Relaxed structures: R-3 CaPtF6(10-11) on Pnna GeAsSe(001)

4 cells of CaPtF6(10-11) on 2 of GeAsSe(001), with [1-210] along [100]; the film is strained by +0.5% and −1.9% in the plane and +1.3% along its normal. The learned potential PET-MAD placed the film on the substrate, for up to three pairs of terminations. DFT then relaxed up to 6 Å on each side of the interface, with the rest of the substrate held and the rest of the film rigid, and the same atoms of each slab alone.

The interface (32 As, 20 Ca, 120 F, 32 Ge, 20 Pt and 32 Se atoms), relaxed in r2SCAN+rVV10:
256
Lattice="-10.1823 0 0 -5.0911 -10.1889 0 0 0 57.6" pbc="T T F"
Se -10.534 -8.606 6.991
Se -5.443 -8.606 6.991
Se -7.282 -1.58 6.988
Se -2.191 -1.58 6.988
As -13.125 -5.957 7.266
As -8.034 -5.957 7.266
As -9.78 -4.224 7.265
As -4.689 -4.224 7.265
Ge -6.359 0 8.473
Ge -1.268 0 8.473
Ge -9.152 -7.633 8.665
Ge -4.061 -7.633 8.665
Ge -8.661 -2.549 8.666
Ge -3.57 -2.549 8.666
Ge -11.453 -5.093 8.869
Ge -6.362 -5.093 8.869
As -13.128 -9.309 10.065
As -8.037 -9.309 10.065
As -9.777 -0.874 10.07
As -4.686 -0.874 10.07
Se -10.555 -6.698 10.344
Se -5.464 -6.698 10.344
Se -7.257 -3.491 10.344
Se -2.166 -3.491 10.344
Se -13.093 -6.687 12.967
Se -8.002 -6.687 12.967
Se -9.818 -3.502 12.967
Se -4.726 -3.502 12.967
As -10.582 -9.316 13.202
As -5.491 -9.316 13.202
As -7.237 -0.873 13.202
As -2.146 -0.873 13.202
Ge -8.909 -5.094 14.453
Ge -3.818 -5.094 14.453
Ge -11.678 -7.642 14.629
Ge -6.587 -7.642 14.629
Ge -11.232 -2.547 14.629
Ge -6.141 -2.547 14.629
Ge -8.909 0 14.804
Ge -3.818 0 14.804
As -10.582 -5.967 16.055
As -5.491 -5.967 16.055
As -7.237 -4.222 16.055
As -2.146 -4.222 16.055
Se -13.093 -8.597 16.29
Se -8.002 -8.597 16.29
Se -9.818 -1.592 16.29
Se -4.726 -1.592 16.29
Se -10.547 -8.597 18.889
Se -5.456 -8.597 18.889
Se -7.272 -1.592 18.889
Se -2.181 -1.592 18.889
As -13.128 -5.967 19.124
As -8.037 -5.967 19.124
As -9.783 -4.222 19.124
As -4.691 -4.222 19.124
Ge -6.364 0 20.375
Ge -1.273 0 20.375
Ge -9.133 -7.642 20.55
Ge -4.041 -7.642 20.55
Ge -8.687 -2.547 20.55
Ge -3.595 -2.547 20.55
Ge -11.455 -5.094 20.726
Ge -6.364 -5.094 20.726
As -13.128 -9.316 21.977
As -8.037 -9.316 21.977
As -9.783 -0.873 21.977
As -4.691 -0.873 21.977
Se -10.547 -6.687 22.212
Se -5.456 -6.687 22.212
Se -7.272 -3.502 22.212
Se -2.181 -3.502 22.212
Se -13.122 -6.795 24.8
Se -8.013 -6.781 24.833
Se -9.795 -3.519 24.765
Se -4.726 -3.519 24.764
As -5.464 -9.354 25.11
As -10.575 -9.348 25.099
As -7.248 -0.881 25.105
As -2.155 -0.869 25.081
Ge -3.854 -5.152 26.224
Ge -8.884 -5.113 26.252
Ge -11.251 -2.612 26.407
Ge -11.711 -7.696 26.499
Ge -6.558 -7.659 26.501
Ge -6.118 -2.587 26.454
Ge -8.9 -0.017 26.745
Ge -3.829 -0.041 26.717
As -10.604 -5.961 27.817
As -2.201 -4.266 27.806
As -5.479 -5.967 27.907
As -7.234 -4.236 27.871
Se -9.817 -1.739 28.126
Se -7.914 -8.658 28.191
Se -13.051 -8.629 28.221
Se -4.78 -1.625 28.173
F -4.807 -9.509 30.332
F -10.981 -4.348 30.332
Ca -1.502 -0.748 30.472
F -8.692 -10.126 30.582
F -7.745 -5.23 30.624
F -2.895 -2.554 30.569
F -10.569 -8.043 30.7
F -8.229 -2.514 30.723
F -3.23 -5.298 31.098
Ca -9.776 -6.013 31.262
F -5.642 -3.3 31.506
F -5.713 -7.169 31.73
Pt -2.112 -3.897 31.705
F -5.824 -0.515 31.848
Pt -7.454 -3.787 31.928
Pt -9.702 -9.242 31.987
F -13.223 -7.987 32.128
F -6.568 -9.596 32.248
Pt -4.799 -8.802 32.163
F -8.466 -7.674 32.163
F -11.152 -2.31 32.184
F -9.276 -4.161 32.544
F -9.066 -0.306 32.688
F -11.492 -5.374 32.767
F -3.3 -3.419 33.14
F -6.703 -5.075 33.186
F -3.731 -0.252 33.216
F -7.368 -2.473 33.339
F -10.663 -8.276 33.363
Ca -5.007 -2.088 33.694
F -4.983 -8.159 33.97
Ca -7.032 -7.122 33.978
Ca -9.659 -2.028 34.002
Ca -12.424 -7.089 34.085
F -3.96 -5.77 34.446
F -9.019 -5.963 34.519
F -1.305 -0.815 34.541
F -6.419 -0.584 34.478
F -7.984 -8.762 35.195
F -10.578 -3.718 35.165
F -5.476 -3.67 35.244
F -13.138 -8.797 35.252
F -11.329 -6.255 35.895
F -6.238 -6.255 35.895
F -8.784 -1.161 35.895
F -3.693 -1.161 35.895
Pt -9.738 -5.17 36.155
Pt -4.647 -5.17 36.155
Pt -7.192 -0.076 36.155
Pt -2.101 -0.076 36.155
F -10.693 -9.179 36.417
F -5.602 -9.179 36.417
F -8.148 -4.085 36.417
F -3.057 -4.085 36.417
F -8.86 -6.604 37.121
F -3.769 -6.604 37.121
F -6.314 -1.509 37.121
F -1.223 -1.509 37.121
F -13.003 -9.583 37.83
F -7.912 -9.583 37.83
F -10.457 -4.489 37.83
F -5.366 -4.489 37.83
Ca -9.739 -8.326 38.289
Ca -4.648 -8.326 38.289
Ca -7.194 -3.231 38.289
Ca -2.102 -3.231 38.289
F -11.565 -7.064 38.744
F -6.474 -7.064 38.744
F -9.02 -1.97 38.744
F -3.928 -1.97 38.744
F -10.621 -10.048 39.455
F -5.53 -10.048 39.455
F -8.076 -4.953 39.455
F -2.984 -4.953 39.455
F -13.875 -7.468 40.16
F -8.784 -7.468 40.16
F -11.329 -2.374 40.16
F -6.238 -2.374 40.16
Pt -12.284 -6.383 40.421
Pt -7.192 -6.383 40.421
Pt -9.738 -1.289 40.421
Pt -4.647 -1.289 40.421
F -10.693 -5.298 40.682
F -5.602 -5.298 40.682
F -8.148 -0.203 40.682
F -3.057 -0.203 40.682
F -11.405 -7.817 41.386
F -6.314 -7.817 41.386
F -8.86 -2.722 41.386
F -3.769 -2.722 41.386
F -13.003 -5.702 42.096
F -7.912 -5.702 42.096
F -10.457 -0.607 42.096
F -5.366 -0.607 42.096
Ca -12.285 -9.539 42.554
Ca -7.194 -9.539 42.554
Ca -9.739 -4.445 42.554
Ca -4.648 -4.445 42.554
F -14.111 -8.278 43.01
F -9.02 -8.278 43.01
F -11.565 -3.183 43.01
F -6.474 -3.183 43.01
F -10.621 -6.166 43.72
F -5.53 -6.166 43.72
F -8.076 -1.072 43.72
F -2.984 -1.072 43.72
F -11.329 -8.682 44.425
F -6.238 -8.682 44.425
F -8.784 -3.587 44.425
F -3.693 -3.587 44.425
Pt -9.738 -7.597 44.686
Pt -4.647 -7.597 44.686
Pt -7.192 -2.502 44.686
Pt -2.101 -2.502 44.686
F -13.239 -6.511 44.948
F -8.148 -6.511 44.948
F -10.693 -1.416 44.948
F -5.602 -1.416 44.948
F -13.983 -9.088 45.567
F -6.346 -3.994 45.567
F -8.895 -9.06 45.654
F -11.441 -3.965 45.654
F -10.487 -6.819 46.307
F -2.851 -1.725 46.307
F -5.448 -7.147 46.378
F -7.993 -2.053 46.378
Ca -12.399 -5.618 46.85
Ca -4.762 -0.524 46.85
Ca -6.981 -5.653 46.903
Ca -9.527 -0.559 46.903
F -12.16 -10.113 47.035
F -4.523 -5.018 47.035
F -6.241 -9.517 47.451
F -8.787 -4.422 47.451
F -12.863 -7.549 47.796
F -5.227 -2.454 47.796
F -8.092 -7.409 48.047
F -10.638 -2.314 48.047
F -10.278 -8.65 48.227
F -2.642 -3.556 48.227
Pt -12.12 -9.124 48.691
F -10.937 -5.299 48.721
Pt -4.483 -4.03 48.691
F -3.3 -0.205 48.721
F -13.936 -9.713 48.946
F -6.299 -4.619 48.946
Pt -7.129 -8.832 49.023
Pt -9.675 -3.737 49.023
F -5.881 -7.441 49.281
F -8.427 -2.347 49.281
F -3.681 -5.564 49.494
F -6.227 -0.469 49.494
Ca -9.844 -7.038 49.732
Ca -2.207 -1.944 49.732
F -6.228 -10.178 50.086
F -8.774 -5.083 50.086
F -11.813 -8.048 50.308
F -4.177 -2.954 50.308
F -8.138 -8.215 50.589
F -10.684 -3.121 50.589

The strained slab of R-3 CaPtF6(10-11) alone (20 Ca, 120 F and 20 Pt atoms), relaxed in r2SCAN+rVV10:
160
Lattice="-10.1823 0 0 -5.0911 -10.1889 0 0 0 33.6" pbc="T T F"
F -8.783 -9.706 6.652
F -11.284 -4.597 6.652
F -5.127 -9.781 6.929
F -7.575 -4.889 6.953
F -3.028 -2.644 7.147
F -10.701 -7.733 7.186
Ca -9.592 -5.798 7.497
F -8.06 -2.25 7.524
Ca -1.966 -0.689 7.468
F -3.363 -5.378 7.921
F -5.962 -0.283 7.936
F -5.677 -7.216 7.992
Pt -9.792 -9.097 8.213
Pt -2.122 -3.986 8.204
F -5.481 -3.147 8.266
F -13.192 -8.175 8.357
F -8.527 -7.545 8.519
Pt -7.311 -3.706 8.498
F -11.065 -2.415 8.515
Pt -4.814 -8.808 8.607
F -9.17 -4.144 8.947
F -6.648 -9.333 9.029
F -3.739 -0.358 9.149
F -11.345 -5.419 9.17
F -9.116 -0.258 9.322
F -6.61 -5.201 9.546
F -10.682 -8.415 9.783
F -3.029 -3.315 9.769
F -7.298 -2.625 10.096
F -4.769 -7.905 10.309
Ca -4.836 -2.09 10.317
Ca -12.451 -7.154 10.355
Ca -7.032 -7.195 10.359
Ca -9.601 -2.122 10.397
F -3.84 -5.698 10.838
F -8.97 -6.007 10.911
F -1.312 -0.923 10.926
F -6.338 -0.583 10.86
F -7.986 -8.862 11.563
F -10.552 -3.779 11.567
F -13.085 -8.841 11.652
F -5.463 -3.736 11.668
F -11.296 -6.318 12.282
F -6.205 -6.318 12.282
F -8.75 -1.224 12.282
F -3.659 -1.224 12.282
Pt -9.704 -5.233 12.543
Pt -4.613 -5.233 12.543
Pt -7.159 -0.139 12.543
Pt -2.068 -0.139 12.543
F -10.66 -9.242 12.804
F -5.569 -9.242 12.804
F -8.114 -4.147 12.804
F -3.023 -4.147 12.804
F -8.826 -6.666 13.508
F -3.735 -6.666 13.508
F -6.281 -1.572 13.508
F -1.189 -1.572 13.508
F -12.969 -9.646 14.217
F -7.878 -9.646 14.217
F -10.424 -4.552 14.217
F -5.332 -4.552 14.217
Ca -9.706 -8.389 14.676
Ca -4.614 -8.389 14.676
Ca -7.16 -3.294 14.676
Ca -2.069 -3.294 14.676
F -11.531 -7.127 15.131
F -6.44 -7.127 15.131
F -8.986 -2.033 15.131
F -3.895 -2.033 15.131
F -10.588 -10.111 15.842
F -5.496 -10.111 15.842
F -8.042 -5.016 15.842
F -2.951 -5.016 15.842
F -13.841 -7.531 16.547
F -8.75 -7.531 16.547
F -11.296 -2.437 16.547
F -6.205 -2.437 16.547
Pt -12.25 -6.446 16.808
Pt -7.159 -6.446 16.808
Pt -9.704 -1.352 16.808
Pt -4.613 -1.352 16.808
F -10.66 -5.361 17.069
F -5.569 -5.361 17.069
F -8.114 -0.266 17.069
F -3.023 -0.266 17.069
F -11.372 -7.88 17.773
F -6.281 -7.88 17.773
F -8.826 -2.785 17.773
F -3.735 -2.785 17.773
F -12.969 -5.765 18.483
F -7.878 -5.765 18.483
F -10.424 -0.67 18.483
F -5.332 -0.67 18.483
Ca -12.251 -9.602 18.942
Ca -7.16 -9.602 18.942
Ca -9.706 -4.508 18.942
Ca -4.614 -4.508 18.942
F -14.077 -8.341 19.397
F -8.986 -8.341 19.397
F -11.531 -3.246 19.397
F -6.44 -3.246 19.397
F -10.588 -6.229 20.107
F -5.496 -6.229 20.107
F -8.042 -1.135 20.107
F -2.951 -1.135 20.107
F -11.296 -8.745 20.812
F -6.205 -8.745 20.812
F -8.75 -3.65 20.812
F -3.659 -3.65 20.812
Pt -9.704 -7.66 21.073
Pt -4.613 -7.66 21.073
Pt -7.159 -2.565 21.073
Pt -2.068 -2.565 21.073
F -13.205 -6.574 21.335
F -8.114 -6.574 21.335
F -10.66 -1.479 21.335
F -5.569 -1.479 21.335
F -13.949 -9.151 21.954
F -8.862 -9.123 22.041
F -6.312 -4.056 21.954
F -11.407 -4.028 22.041
F -10.454 -6.882 22.695
F -2.817 -1.788 22.695
F -5.414 -7.21 22.765
F -7.96 -2.116 22.765
Ca -12.366 -5.681 23.237
Ca -4.729 -0.587 23.237
Ca -6.948 -5.716 23.291
Ca -9.493 -0.622 23.291
F -12.126 -10.175 23.422
F -4.489 -5.081 23.422
F -6.207 -9.58 23.838
F -8.753 -4.485 23.838
F -12.83 -7.612 24.183
F -5.193 -2.517 24.183
F -8.059 -7.472 24.434
F -10.604 -2.377 24.434
F -10.245 -8.713 24.614
F -2.608 -3.619 24.614
Pt -12.086 -9.187 25.078
F -10.903 -5.362 25.108
Pt -4.45 -4.093 25.078
F -3.266 -0.268 25.108
F -13.902 -9.776 25.333
F -6.265 -4.681 25.333
Pt -7.096 -8.895 25.41
Pt -9.641 -3.8 25.41
F -5.848 -7.504 25.668
F -8.393 -2.409 25.668
F -3.648 -5.627 25.881
F -6.194 -0.532 25.881
Ca -9.81 -7.101 26.119
Ca -2.173 -2.007 26.119
F -8.74 -5.146 26.473
F -1.103 -0.052 26.473
F -11.78 -8.111 26.695
F -4.143 -3.017 26.695
F -8.105 -8.278 26.976
F -10.65 -3.184 26.976
